Relaxed structures: Fm-3m PbTe(110) on R-3m SrZrN2(10-14)

3 cells of PbTe(110) on 4 of SrZrN2(10-14), with [001] along [1-210]; the film is strained by +3.6% and +2.5% in the plane and −2.0% along its normal. The learned potential PET-MAD placed the film on the substrate, for up to three pairs of terminations. DFT then relaxed up to 6 Å on each side of the interface, with the rest of the substrate held and the rest of the film rigid, and the same atoms of each slab alone.

The interface (80 N, 30 Pb, 40 Sr, 30 Te and 40 Zr atoms), relaxed in r2SCAN+rVV10:
220
Lattice="6.7395 0 0 0 14.1523 0 0 0 60.48" pbc="T T F"
Sr 1.685 6.736 7.449
Sr 5.054 6.736 7.449
Sr 1.685 13.812 7.449
Sr 5.054 13.812 7.449
N 3.362 1.75 7.671
N 6.732 1.75 7.671
N 3.362 8.826 7.671
N 6.732 8.826 7.671
Zr 1.686 3.191 7.88
Zr 5.056 3.191 7.88
N 3.364 4.767 7.889
N 6.734 4.767 7.889
Zr 1.686 10.267 7.88
Zr 5.056 10.267 7.88
N 3.364 11.843 7.889
N 6.734 11.843 7.889
N 1.683 3.311 9.96
N 5.053 3.311 9.96
N 1.683 10.387 9.96
N 5.053 10.387 9.96
Sr 0.001 1.275 10.121
Sr 3.371 1.275 10.121
Zr 3.369 4.92 10.082
Zr 6.739 4.92 10.082
Sr 0.001 8.351 10.121
Sr 3.371 8.351 10.121
Zr 3.369 11.996 10.082
Zr 6.739 11.996 10.082
N 1.683 6.377 10.245
N 5.053 6.377 10.245
N 1.683 13.453 10.245
N 5.053 13.453 10.245
N 0 4.934 12.375
N 3.37 4.934 12.375
N 0 12.01 12.375
N 3.37 12.01 12.375
Sr 1.685 2.919 12.537
Sr 5.055 2.919 12.537
Zr 1.685 6.457 12.537
Zr 5.055 6.457 12.537
Sr 1.685 9.995 12.537
Sr 5.055 9.995 12.537
Zr 1.685 13.534 12.537
Zr 5.055 13.534 12.537
N 0 0.905 12.698
N 3.37 0.905 12.698
N 0 7.981 12.698
N 3.37 7.981 12.698
N 1.685 6.538 14.813
N 5.055 6.538 14.813
N 1.685 13.614 14.813
N 5.055 13.614 14.813
Zr 0 0.986 14.974
Zr 3.37 0.986 14.974
Sr 0 4.524 14.974
Sr 3.37 4.524 14.974
Zr 0 8.062 14.974
Zr 3.37 8.062 14.974
Sr 0 11.6 14.974
Sr 3.37 11.6 14.974
N 1.685 2.51 15.135
N 5.055 2.51 15.135
N 1.685 9.586 15.135
N 5.055 9.586 15.135
N 0 1.067 17.25
N 3.37 1.067 17.25
N 0 8.143 17.25
N 3.37 8.143 17.25
Zr 1.685 2.591 17.412
Zr 5.055 2.591 17.412
Sr 1.685 6.129 17.412
Sr 5.055 6.129 17.412
Zr 1.685 9.667 17.412
Zr 5.055 9.667 17.412
Sr 1.685 13.205 17.412
Sr 5.055 13.205 17.412
N 0 4.115 17.573
N 3.37 4.115 17.573
N 0 11.191 17.573
N 3.37 11.191 17.573
N 1.685 2.671 19.688
N 5.055 2.671 19.688
N 1.685 9.748 19.688
N 5.055 9.748 19.688
Sr 0 0.657 19.849
Sr 3.37 0.657 19.849
Zr 0 4.195 19.849
Zr 3.37 4.195 19.849
Sr 0 7.733 19.849
Sr 3.37 7.733 19.849
Zr 0 11.272 19.849
Zr 3.37 11.272 19.849
N 1.685 5.719 20.01
N 5.055 5.719 20.01
N 1.685 12.795 20.01
N 5.055 12.795 20.01
N 0 4.276 22.125
N 3.37 4.276 22.125
N 0 11.352 22.125
N 3.37 11.352 22.125
Sr 1.685 2.262 22.287
Sr 5.055 2.262 22.287
Zr 1.685 5.8 22.287
Zr 5.055 5.8 22.287
Sr 1.685 9.338 22.287
Sr 5.055 9.338 22.287
Zr 1.685 12.876 22.287
Zr 5.055 12.876 22.287
N 0 0.248 22.448
N 3.37 0.248 22.448
N 0 7.324 22.448
N 3.37 7.324 22.448
N 1.685 5.881 24.563
N 5.055 5.881 24.563
N 1.685 12.957 24.563
N 5.055 12.957 24.563
Zr 0 0.329 24.724
Zr 3.37 0.329 24.724
Sr 0 3.867 24.724
Sr 3.37 3.867 24.724
Zr 0 7.405 24.724
Zr 3.37 7.405 24.724
Sr 0 10.943 24.724
Sr 3.37 10.943 24.724
N 1.685 1.853 24.885
N 5.055 1.853 24.885
N 1.685 8.929 24.885
N 5.055 8.929 24.885
N 0.008 0.409 27.012
N 3.364 0.419 27.009
N 3.384 7.497 27.005
N 6.721 7.495 27
Sr 5.053 5.506 27.136
Zr 5.05 8.912 27.131
Sr 5.05 12.611 27.125
Zr 1.694 1.875 27.201
Zr 5.04 1.869 27.179
Sr 1.686 5.524 27.198
Zr 1.681 8.953 27.203
Sr 1.69 12.635 27.241
N 0.026 3.481 27.307
N 3.358 3.464 27.324
N 0.028 10.554 27.307
N 3.347 10.556 27.32
N 5.087 2.015 29.312
N 5.056 9.142 29.343
N 1.665 1.973 29.42
Zr 3.418 3.606 29.439
Zr 6.717 3.575 29.38
N 1.668 9.092 29.365
Zr 3.467 10.624 29.385
Zr 6.664 10.604 29.364
N 5.054 5.003 29.534
N 5.066 12.053 29.469
N 1.686 5.003 29.671
Sr 6.671 0.106 29.908
Sr 3.351 7.117 29.867
Sr 6.665 7.098 29.942
N 1.681 12.132 29.923
Sr 3.418 0.154 29.995
Pb 1.599 12.007 32.228
Te 4.309 2.812 32.598
Pb 1.346 2.952 32.582
Te 4.641 12.315 32.679
Te 4.656 7.54 32.849
Pb 1.583 7.547 33.02
Te 1.066 0.546 34.625
Pb 4.417 0.432 34.771
Pb 4.528 5.09 34.85
Te 1.162 5.183 34.855
Te 1.263 9.798 34.909
Pb 4.673 9.996 34.865
Pb 1.167 2.817 37.158
Te 4.536 2.817 37.158
Pb 1.167 7.535 37.158
Te 4.536 7.535 37.158
Pb 1.167 12.252 37.158
Te 4.536 12.252 37.158
Te 1.167 0.459 39.413
Pb 4.536 0.459 39.413
Te 1.167 5.176 39.413
Pb 4.536 5.176 39.413
Te 1.167 9.893 39.413
Pb 4.536 9.893 39.413
Pb 1.167 2.817 41.667
Te 4.536 2.817 41.667
Pb 1.167 7.535 41.667
Te 4.536 7.535 41.667
Pb 1.167 12.252 41.667
Te 4.536 12.252 41.667
Te 1.167 0.459 43.921
Pb 4.536 0.459 43.921
Te 1.167 5.176 43.921
Pb 4.536 5.176 43.921
Te 1.167 9.893 43.921
Pb 4.536 9.893 43.921
Pb 1.167 2.817 46.176
Te 4.536 2.817 46.176
Pb 1.167 7.535 46.176
Te 4.536 7.535 46.176
Pb 1.167 12.252 46.176
Te 4.536 12.252 46.176
Te 1.167 0.459 48.43
Pb 4.536 0.459 48.43
Te 1.167 5.176 48.43
Pb 4.536 5.176 48.43
Te 1.167 9.893 48.43
Pb 4.536 9.893 48.43
Pb 1.153 2.815 50.92
Te 4.479 2.813 50.856
Pb 1.153 7.532 50.92
Te 4.479 7.531 50.856
Pb 1.153 12.249 50.92
Te 4.479 12.248 50.856
Pb 4.799 0.46 52.852
Pb 4.799 5.177 52.852
Pb 4.799 9.895 52.852
Te 1.05 0.457 52.986
Te 1.05 5.175 52.986
Te 1.05 9.892 52.986

The strained slab of Fm-3m PbTe(110) alone (30 Pb and 30 Te atoms), relaxed in r2SCAN+rVV10:
60
Lattice="6.7395 0 0 0 14.1523 0 0 0 33.6" pbc="T T F"
Te 4.41 2.789 6.64
Te 4.41 7.507 6.64
Te 4.41 12.224 6.64
Pb 1.446 2.789 6.8
Pb 1.446 7.506 6.8
Pb 1.446 12.224 6.8
Pb 4.539 0.43 8.707
Pb 4.539 5.148 8.707
Pb 4.539 9.865 8.707
Te 1.099 0.43 8.794
Te 1.099 5.147 8.794
Te 1.099 9.865 8.794
Pb 1.162 2.791 11.168
Te 4.531 2.791 11.168
Pb 1.162 7.508 11.168
Te 4.531 7.508 11.168
Pb 1.162 12.226 11.168
Te 4.531 12.226 11.168
Te 1.162 0.432 13.422
Pb 4.531 0.432 13.422
Te 1.162 5.149 13.422
Pb 4.531 5.149 13.422
Te 1.162 9.867 13.422
Pb 4.531 9.867 13.422
Pb 1.162 2.791 15.677
Te 4.531 2.791 15.677
Pb 1.162 7.508 15.677
Te 4.531 7.508 15.677
Pb 1.162 12.226 15.677
Te 4.531 12.226 15.677
Te 1.162 0.432 17.931
Pb 4.531 0.432 17.931
Te 1.162 5.149 17.931
Pb 4.531 5.149 17.931
Te 1.162 9.867 17.931
Pb 4.531 9.867 17.931
Pb 1.162 2.791 20.185
Te 4.531 2.791 20.185
Pb 1.162 7.508 20.185
Te 4.531 7.508 20.185
Pb 1.162 12.226 20.185
Te 4.531 12.226 20.185
Te 1.162 0.432 22.44
Pb 4.531 0.432 22.44
Te 1.162 5.149 22.44
Pb 4.531 5.149 22.44
Te 1.162 9.867 22.44
Pb 4.531 9.867 22.44
Pb 1.147 2.788 24.93
Te 4.474 2.787 24.866
Pb 1.147 7.505 24.93
Te 4.474 7.504 24.866
Pb 1.147 12.223 24.93
Te 4.474 12.222 24.866
Pb 4.794 0.433 26.862
Pb 4.794 5.15 26.862
Pb 4.794 9.868 26.862
Te 1.045 0.43 26.996
Te 1.045 5.148 26.996
Te 1.045 9.865 26.996
